Relaxed surfaces of VTi2N3 (Immm)

Miller indices refer to the conventional cell with roughly a = 3.0 Å, b = 9.0 Å, c = 4.2 Å. A slab's termination, or an adsorbate's site, needn't be the most stable one. Unless it was free, the lattice is the bulk crystal's, which may come from another functional.

A (130) slab (60 N, 40 Ti and 20 V atoms), relaxed in r2SCAN with the first 24 atoms held:
120
Lattice="6.6512 0 0 1.3225 15.9959 0 0 0 23.1776" pbc="T T F"
V 6.634 0.024 11.597
N 2.006 0.673 11.606
Ti 4.01 1.325 11.601
N 5.985 1.999 11.589
Ti 1.309 2.674 11.576
N 3.313 3.326 11.572
V 5.336 3.975 11.58
N 0.677 4.667 11.598
Ti 2.669 5.349 11.614
N 4.653 5.998 11.589
Ti 6.637 6.648 11.563
N 1.977 7.33 11.579
V 3.97 8.022 11.597
N 5.993 8.67 11.606
Ti 1.345 9.323 11.601
N 3.321 9.997 11.589
Ti 5.296 10.672 11.576
N 7.3 11.324 11.572
V 2.672 11.973 11.58
N 4.664 12.665 11.598
Ti 6.656 13.347 11.614
N 1.989 13.996 11.589
Ti 3.973 14.646 11.563
N 5.964 15.328 11.579
N 1.972 0.657 7.305
N 3.325 3.332 7.33
N 0.642 4.658 7.303
N 4.662 5.999 7.336
N 5.958 8.655 7.305
N 7.312 11.33 7.33
N 4.629 12.656 7.303
N 1.998 13.997 7.336
N 5.988 1.998 7.356
N 1.993 7.329 7.363
N 3.324 9.996 7.356
N 5.98 15.327 7.363
V 3.949 1.392 7.523
Ti 1.332 2.664 7.488
Ti 5.308 4.006 7.484
V 2.661 5.259 7.514
Ti 6.672 6.674 7.49
Ti 3.966 7.974 7.479
V 1.284 9.389 7.523
Ti 5.319 10.662 7.488
Ti 2.644 12.004 7.484
V 6.648 13.257 7.514
Ti 4.007 14.672 7.49
Ti 7.953 15.972 7.479
V 1.983 0.672 9.479
N 3.992 1.336 9.514
Ti 6.005 1.98 9.495
N 1.325 2.663 9.469
Ti 3.288 3.328 9.473
N 5.306 3.987 9.461
V 0.676 4.653 9.474
N 2.668 5.329 9.508
Ti 4.655 6.02 9.49
N 6.647 6.661 9.467
Ti 1.97 7.316 9.48
N 3.97 7.996 9.471
V 5.969 8.67 9.479
N 1.328 9.333 9.514
Ti 3.34 9.978 9.495
N 5.312 10.661 9.469
Ti 7.275 11.326 9.473
N 2.641 11.985 9.461
V 4.662 12.651 9.474
N 6.655 13.327 9.508
Ti 1.99 14.018 9.49
N 3.983 14.659 9.467
Ti 5.957 15.313 9.48
N 7.957 15.994 9.471
N 0.013 0.012 13.717
Ti 2.031 0.671 13.705
N 3.994 1.336 13.709
Ti 5.965 2.019 13.683
N 1.327 2.663 13.664
V 3.336 3.327 13.698
N 5.336 4.001 13.707
Ti 0.684 4.681 13.698
N 2.659 5.336 13.71
Ti 4.651 5.977 13.687
N 6.637 6.667 13.67
V 1.979 7.344 13.704
N 4 8.01 13.717
Ti 6.018 8.669 13.705
N 1.33 9.334 13.709
Ti 3.301 10.017 13.683
N 5.313 10.661 13.664
V 7.323 11.325 13.698
N 2.672 11.999 13.707
Ti 4.671 12.679 13.698
N 6.645 13.334 13.71
Ti 1.987 13.975 13.687
N 3.973 14.665 13.67
V 5.966 15.342 13.704
Ti 3.987 1.335 15.69
V 1.37 2.607 15.654
Ti 5.34 4.023 15.699
Ti 2.634 5.323 15.688
V 6.645 6.738 15.664
Ti 3.997 7.991 15.693
Ti 1.323 9.333 15.69
V 5.357 10.605 15.654
Ti 2.675 12.021 15.699
Ti 6.621 13.32 15.688
V 3.981 14.736 15.664
Ti 1.333 15.989 15.693
N 1.994 0.667 15.848
N 5.982 2.001 15.821
N 0.662 4.668 15.815
N 4.644 5.998 15.841
N 5.981 8.665 15.848
N 3.318 9.999 15.821
N 4.648 12.666 15.815
N 1.979 13.996 15.841
N 3.347 3.342 15.873
N 2.013 7.339 15.874
N 7.334 11.34 15.873
N 6 15.337 15.874

A (001) slab (60 N, 40 Ti and 20 V atoms), relaxed in r2SCAN with the first 24 atoms held:
120
Lattice="5.9454 0 0 -3.0009 17.8882 0 0 0 23.1858" pbc="T T F"
N 1.485 1.505 11.596
N 4.457 1.505 11.596
Ti -0.014 3.008 11.58
Ti 2.959 3.008 11.58
N 1.477 4.469 11.593
N 4.45 4.469 11.593
Ti -0.005 5.931 11.605
Ti 2.968 5.931 11.605
N 1.469 7.434 11.59
N 4.442 7.434 11.59
V -0.029 8.942 11.565
V 2.944 8.942 11.565
N -1.509 10.453 11.591
N 1.464 10.453 11.591
Ti -0.019 11.943 11.607
Ti 2.954 11.943 11.607
N -1.51 13.414 11.593
N 1.463 13.414 11.593
Ti -0.028 14.884 11.579
Ti 2.944 14.884 11.579
N -1.511 16.374 11.595
N 1.462 16.374 11.595
V -2.991 17.886 11.621
V -0.018 17.886 11.621
N 1.484 1.523 7.345
N 4.456 1.523 7.345
N 1.478 4.471 7.315
N 4.451 4.471 7.315
N -1.507 13.41 7.331
N 1.466 13.41 7.331
N -1.512 16.361 7.335
N 1.461 16.361 7.335
N 1.476 7.406 7.366
N 4.448 7.406 7.366
N -1.493 10.474 7.364
N 1.479 10.474 7.364
Ti -0.006 2.956 7.501
Ti 2.967 2.956 7.501
Ti -0.013 5.968 7.508
Ti 2.96 5.968 7.508
V -0.006 8.942 7.488
V 2.967 8.942 7.488
Ti -0.016 11.909 7.508
Ti 2.957 11.909 7.508
Ti -0.023 14.934 7.501
Ti 2.95 14.934 7.501
V -0.03 17.881 7.466
V 2.943 17.881 7.466
N 2.97 0 9.508
N 5.943 0 9.508
Ti 1.488 1.442 9.485
Ti 4.461 1.442 9.485
N -0.008 2.966 9.471
N 2.965 2.966 9.471
V 1.471 4.464 9.464
V 4.443 4.464 9.464
N -0.014 5.974 9.473
N 2.958 5.974 9.473
Ti 1.474 7.497 9.517
Ti 4.446 7.497 9.517
N -0.017 8.939 9.488
N 2.955 8.939 9.488
Ti -1.509 10.382 9.519
Ti 1.464 10.382 9.519
N -0.014 11.905 9.479
N 2.959 11.905 9.479
V -1.486 13.416 9.474
V 1.487 13.416 9.474
N -0.019 14.918 9.475
N 2.954 14.918 9.475
Ti -1.523 16.444 9.483
Ti 1.449 16.444 9.483
N 2.971 0 13.698
N 5.944 0 13.698
Ti 1.48 1.442 13.668
Ti 4.453 1.442 13.668
N -0.005 2.965 13.713
N 2.968 2.965 13.713
V 1.483 4.475 13.722
V 4.456 4.475 13.722
N -0.011 5.973 13.715
N 2.962 5.973 13.715
Ti 1.465 7.497 13.7
Ti 4.438 7.497 13.7
N -0.017 8.939 13.678
N 2.956 8.939 13.678
Ti -1.497 10.384 13.702
Ti 1.476 10.384 13.702
N -0.029 11.909 13.71
N 2.944 11.909 13.71
V -1.534 13.411 13.712
V 1.439 13.411 13.712
N -0.033 14.922 13.707
N 2.939 14.922 13.707
Ti -1.511 16.445 13.666
Ti 1.461 16.445 13.666
Ti -0.006 2.971 15.678
Ti 2.966 2.971 15.678
Ti -0.013 5.983 15.684
Ti 2.96 5.983 15.684
V -0.017 8.946 15.72
V 2.956 8.946 15.72
Ti -0.024 11.893 15.685
Ti 2.948 11.893 15.685
Ti -0.031 14.918 15.678
Ti 2.942 14.918 15.678
V -0.042 17.885 15.698
V 2.931 17.885 15.698
N 1.478 1.533 15.82
N 4.451 1.533 15.82
N 1.47 7.416 15.841
N 4.443 7.416 15.841
N -1.527 16.353 15.822
N 1.446 16.353 15.822
N 1.475 4.468 15.87
N 4.448 4.468 15.87
N -1.508 10.466 15.85
N 1.465 10.466 15.85
N -1.513 13.417 15.855
N 1.46 13.417 15.855
